Relaxed structures: Fm-3m Pt(111) on Pm-3m SrHg(111)

4 cells of Pt(111) on 1 of SrHg(111), with [01-1] along [10-1]; the film is strained by +0.3% and +0.3% in the plane and −0.3% along its normal. The learned potential PET-MAD placed the film on the substrate, for up to three pairs of terminations. DFT then relaxed up to 6 Å on each side of the interface, with the rest of the substrate held and the rest of the film rigid, and the same atoms of each slab alone.

The slab of Pm-3m SrHg(111) alone (6 Hg and 6 Sr atoms), relaxed in r2SCAN+rVV10:
12
Lattice="5.5842 0 0 -2.7921 4.8361 0 0 0 25.6" pbc="T T F"
Sr -2.787 4.835 6.636
Hg 0.003 3.221 7.804
Sr 2.797 1.611 8.982
Hg 0.002 0 10.042
Sr 0.003 3.223 11.233
Hg 2.792 1.612 12.361
Sr 0 0 13.501
Hg 0.032 3.206 14.654
Sr 2.8 1.608 15.669
Hg 5.565 0.012 17.005
Sr 0.037 3.204 18.121
Hg 2.861 1.573 18.766

The strained slab of Fm-3m Pt(111) alone (24 Pt atoms), relaxed in r2SCAN+rVV10:
24
Lattice="5.5842 0 0 -2.7921 4.8361 0 0 0 25.6" pbc="T T F"
Pt 0.039 0.007 7.168
Pt 2.831 0.007 7.168
Pt -1.357 2.425 7.168
Pt 1.435 2.425 7.168
Pt 1.421 0.818 9.451
Pt 4.213 0.818 9.451
Pt 0.025 3.237 9.451
Pt 2.817 3.237 9.451
Pt -0.015 1.646 11.69
Pt 2.778 1.646 11.69
Pt -1.411 4.064 11.69
Pt 1.381 4.064 11.69
Pt -0.022 0.039 13.919
Pt 2.77 0.039 13.919
Pt -1.418 2.457 13.919
Pt 1.374 2.457 13.919
Pt 1.374 0.846 16.161
Pt 4.166 0.846 16.161
Pt -0.022 3.264 16.161
Pt 2.77 3.264 16.161
Pt -0.025 1.655 18.441
Pt 2.767 1.655 18.441
Pt -1.421 4.073 18.441
Pt 1.371 4.073 18.441

The interface (6 Hg, 24 Pt and 6 Sr atoms), relaxed in r2SCAN+rVV10:
36
Lattice="5.5842 0 0 -2.7921 4.8361 0 0 0 38.4" pbc="T T F"
Hg 0.003 3.227 6.552
Sr 2.797 1.614 7.422
Hg 0.002 0.001 8.562
Sr 0.002 3.225 9.794
Hg 2.791 1.616 10.84
Sr 0 0 12.01
Hg 0 3.224 13.15
Sr 2.792 1.615 14.403
Hg -2.78 4.833 15.119
Sr -0.004 3.232 16.695
Sr 5.577 0.01 18.223
Hg 2.787 1.62 18.183
Pt -0.019 3.24 20.126
Pt 1.404 0.837 20.564
Pt 4.146 0.836 20.571
Pt 2.774 3.209 20.564
Pt 5.563 0.018 22.82
Pt -1.395 2.449 22.804
Pt 1.353 2.448 22.8
Pt -0.022 4.827 22.804
Pt -0.007 1.623 25.064
Pt 2.783 1.622 25.07
Pt -1.401 4.037 25.065
Pt 1.387 4.038 25.064
Pt 1.414 0.8 27.3
Pt 4.206 0.8 27.3
Pt 0.018 3.218 27.3
Pt 2.81 3.218 27.3
Pt -1.377 2.413 29.541
Pt 1.415 2.413 29.541
Pt -2.773 4.831 29.541
Pt 0.019 4.831 29.541
Pt 0.02 1.611 31.822
Pt 2.812 1.611 31.822
Pt -1.376 4.029 31.822
Pt 1.416 4.029 31.822

The slab of Pm-3m SrHg(111) alone (6 Hg and 6 Sr atoms), relaxed in r2SCAN+rVV10:
12
Lattice="5.5842 0 0 -2.7921 4.8361 0 0 0 25.6" pbc="T T F"
Hg 0.003 3.227 6.637
Sr 2.797 1.614 7.507
Hg 0.002 0.001 8.648
Sr 0.002 3.225 9.88
Hg 2.791 1.616 10.926
Sr 0 0 12.095
Hg 0 3.224 13.235
Sr 2.793 1.611 14.355
Hg 5.582 0.001 15.553
Sr -0.001 3.225 16.615
Hg 2.787 1.612 17.783
Sr 0.001 0.006 18.963
